Relaxed structures from a DFT study of an adlayer of CH3 on Mo(321)

They can include metastable forms and reference structures, such as a clean host or a free molecule. Learned potentials proposed many of the starting structures, and made any amorphous part.

A slab (C15H45Mo66), relaxed in rev-vdW-DF2 with the first 30 atoms held:
126
Lattice="9.9571 0 0 -1.9914 11.1768 0 0 0 25" pbc="T T F"
Mo 0 0 6
Mo 7.966 1.863 6
Mo 5.974 3.726 6
Mo 3.983 5.588 6
Mo 1.991 7.451 6
Mo 0 9.314 6
Mo 2.987 0.532 6.841
Mo 0.996 2.395 6.841
Mo 8.961 4.258 6.841
Mo 6.97 6.121 6.841
Mo 4.978 7.983 6.841
Mo 2.987 9.846 6.841
Mo 5.974 1.065 7.683
Mo 3.983 2.927 7.683
Mo 1.991 4.79 7.683
Mo 0 6.653 7.683
Mo 7.966 8.516 7.683
Mo 5.974 10.379 7.683
Mo 8.961 1.597 8.525
Mo 6.97 3.46 8.525
Mo 4.978 5.322 8.525
Mo 2.987 7.185 8.525
Mo 0.996 9.048 8.525
Mo -0.996 10.911 8.525
Mo 3.983 0.266 9.366
Mo 1.991 2.129 9.366
Mo 0 3.992 9.366
Mo 7.966 5.854 9.366
Mo 5.974 7.717 9.366
Mo 3.983 9.58 9.366
Mo 6.98 0.805 10.205
Mo 4.992 2.658 10.222
Mo 2.99 4.53 10.194
Mo 1.014 6.387 10.208
Mo -0.988 8.277 10.184
Mo 6.967 10.122 10.207
Mo 6.011 5.022 11.026
Mo 4.002 6.904 11.024
Mo 2.018 8.771 11.02
Mo 0.031 1.311 11.073
Mo 8.001 3.153 11.087
Mo 0.014 10.631 11.088
Mo 3.037 1.881 11.896
Mo 1.019 3.714 11.91
Mo -0.949 5.598 11.883
Mo 6.998 7.437 11.851
Mo 5.036 9.345 11.9
Mo 3.003 11.144 11.934
Mo 4.078 4.216 12.746
Mo 0.088 7.904 12.7
Mo 8.023 0.394 12.814
Mo 6.039 2.244 12.776
Mo 2.066 5.991 12.792
Mo 7.977 9.677 12.814
Mo 5.052 6.776 13.352
Mo 8.979 3.042 13.544
Mo 6.933 4.824 13.48
Mo 2.988 8.548 13.489
Mo 0.952 1.174 13.576
Mo 0.996 10.506 13.551
Mo 3.814 1.67 14.317
Mo -0.12 5.365 14.305
Mo 7.815 7.25 14.393
H 6.641 2.688 14.534
H -1.186 10.09 14.458
Mo 1.871 3.382 14.583
H 2.726 6.327 14.618
H 0.186 7.793 14.586
Mo 3.784 10.834 14.636
H 8.149 0.273 14.717
H 4.138 4.274 14.676
C 5.064 4.999 14.718
C 1.087 8.553 14.664
C 9.048 1.092 14.769
Mo 5.895 9.058 14.849
C 5.961 1.873 15.02
H 4.609 5.961 15.132
H 0.603 9.441 15.145
C 7.995 9.45 15.119
H 8.52 1.981 15.187
C 1.901 5.713 15.158
H 3.342 7.785 15.321
C 2.261 0.276 15.527
C 8.106 4.005 15.489
H -1.273 8.668 15.546
H 5.495 4.598 15.646
H 7.254 4.71 15.588
H 1.506 8.116 15.576
C 3.712 8.801 15.642
H 9.46 0.699 15.708
H 1.282 0.785 15.66
H 6.684 1.357 15.691
H 5.373 2.459 15.738
H 2.544 4.977 15.696
H 6.789 6.343 16.039
H 1.647 6.399 15.98
H 7.985 10.143 15.966
H 2.949 0.951 16.079
H 7.779 3.16 16.119
H 8.877 4.465 16.124
H 4.631 8.464 16.191
H 0.201 10.615 16.244
C -0.753 6.627 16.338
C 6.316 7.31 16.327
C 3.461 3.15 16.537
H 3.083 9.067 16.498
H -0.23 2.703 16.564
C 0.81 3.032 16.584
H 4.505 3.472 16.633
H 0.012 5.863 16.571
H 5.339 6.94 16.676
H -0.288 7.564 16.683
C 5.07 0.025 16.779
H 8.395 6.384 17.031
C 6.027 9.978 16.991
H 2.159 10.642 17.01
H 5.96 11.078 17.013
H 4.919 1.059 17.113
H 1.357 2.26 17.144
H 2.909 3.941 17.064
H 3.332 2.277 17.189
H 0.845 3.937 17.218
H 6.859 7.677 17.206
H 6.996 9.701 17.433
H 3.865 10.79 17.421
H 5.264 9.59 17.682

A slab (C17H51Mo66), relaxed in rev-vdW-DF2 with the first 30 atoms held:
134
Lattice="9.9571 0 0 -1.9914 11.1768 0 0 0 25" pbc="T T F"
Mo 0 0 6
Mo 7.966 1.863 6
Mo 5.974 3.726 6
Mo 3.983 5.588 6
Mo 1.991 7.451 6
Mo 0 9.314 6
Mo 2.987 0.532 6.841
Mo 0.996 2.395 6.841
Mo 8.961 4.258 6.841
Mo 6.97 6.121 6.841
Mo 4.978 7.983 6.841
Mo 2.987 9.846 6.841
Mo 5.974 1.065 7.683
Mo 3.983 2.927 7.683
Mo 1.991 4.79 7.683
Mo 0 6.653 7.683
Mo 7.966 8.516 7.683
Mo 5.974 10.379 7.683
Mo 8.961 1.597 8.525
Mo 6.97 3.46 8.525
Mo 4.978 5.322 8.525
Mo 2.987 7.185 8.525
Mo 0.996 9.048 8.525
Mo -0.996 10.911 8.525
Mo 3.983 0.266 9.366
Mo 1.991 2.129 9.366
Mo 0 3.992 9.366
Mo 7.966 5.854 9.366
Mo 5.974 7.717 9.366
Mo 3.983 9.58 9.366
Mo 6.988 0.796 10.213
Mo 5.004 2.642 10.168
Mo 2.991 4.537 10.194
Mo 1 6.39 10.225
Mo -1.001 8.263 10.2
Mo 6.948 10.123 10.224
Mo 0.003 1.306 11.03
Mo 8.013 3.175 11.037
Mo 5.996 5.069 11.045
Mo 2.003 8.771 11.03
Mo 0.021 10.616 11.044
Mo 4.002 6.919 11.064
Mo 3.018 1.879 11.835
Mo -0.992 5.627 11.904
Mo 6.964 7.481 11.893
Mo 5.014 9.319 11.94
Mo 3.027 11.13 11.914
Mo 0.996 3.729 11.951
Mo 3.983 4.203 12.59
Mo 6.016 2.414 12.661
Mo 1.967 5.982 12.745
Mo 0.067 7.894 12.772
Mo 7.984 9.753 12.767
Mo 7.85 0.448 12.96
Mo 0.908 1.099 13.373
Mo 6.974 4.858 13.435
Mo 9.033 2.994 13.483
Mo 2.94 8.552 13.487
Mo 0.968 10.545 13.471
Mo 5.077 6.604 13.637
H 3.479 5.572 13.823
H 7.189 3.137 14.015
H 4.878 3.193 13.965
C 6.328 1.215 14.405
Mo 4.204 1.492 14.414
Mo 7.958 7.215 14.452
H -1.304 10.209 14.484
Mo -0.208 5.17 14.588
H 0.188 7.909 14.637
C 1.097 8.665 14.716
Mo 5.812 8.928 14.675
H 8.402 0.344 14.894
C 9.123 1.224 14.886
Mo 3.638 10.531 14.916
C 7.899 9.501 15.05
H 0.588 9.602 15.126
H 1.787 1.683 15.229
H 2.342 4.068 15.203
H 2.877 7.578 15.215
C 2.269 0.644 15.27
H 6.785 1.676 15.299
H 6.28 4.253 15.317
C 5.535 5.088 15.318
H 0.013 0.786 15.436
C 3.981 7.68 15.388
H 4.601 4.536 15.461
C 1.794 5.001 15.468
H 4.234 6.599 15.534
H -1.323 8.786 15.503
H 8.687 1.923 15.612
H 2.486 5.824 15.657
H 1.429 8.29 15.692
H 3.161 0.88 15.942
H 7.715 10.123 15.936
H 1.699 0.092 16.035
H 7.891 3.369 15.994
H 5.756 5.618 16.249
C 8.594 4.16 16.298
H 0.386 6.479 16.291
C -0.612 6.982 16.332
H 7.112 6.839 16.436
H 4.038 8.064 16.409
C 4.52 2.321 16.476
C 6.548 7.79 16.519
H 5.538 2.727 16.564
C 5.313 10.296 16.583
H 6.749 0.078 16.696
H 3.814 3.142 16.668
H -0.313 7.981 16.696
H 7.952 4.908 16.785
H 1.456 10.249 16.831
H 6.342 10.622 16.772
C 2.554 10.185 16.851
H 5.651 7.472 17.066
H 9.05 3.604 17.205
Mo 0.893 4.295 17.161
H 8.782 6.545 17.155
H 7.14 8.433 17.184
H 2.794 9.175 17.228
H 4.393 1.601 17.301
H 0.432 1.549 17.431
H 5.003 9.681 17.438
H 2.899 10.88 17.631
H 2.178 1.938 17.689
H 3.567 4.851 17.688
C 1.147 2.306 17.789
H 2.582 6.264 18.129
C 2.619 5.16 18.161
C -0.025 5.272 18.847
H 8.832 5.265 18.815
H 0.951 2.463 18.87
H 0.333 6.296 19.018
H 2.649 4.865 19.223
H 0.302 4.655 19.701
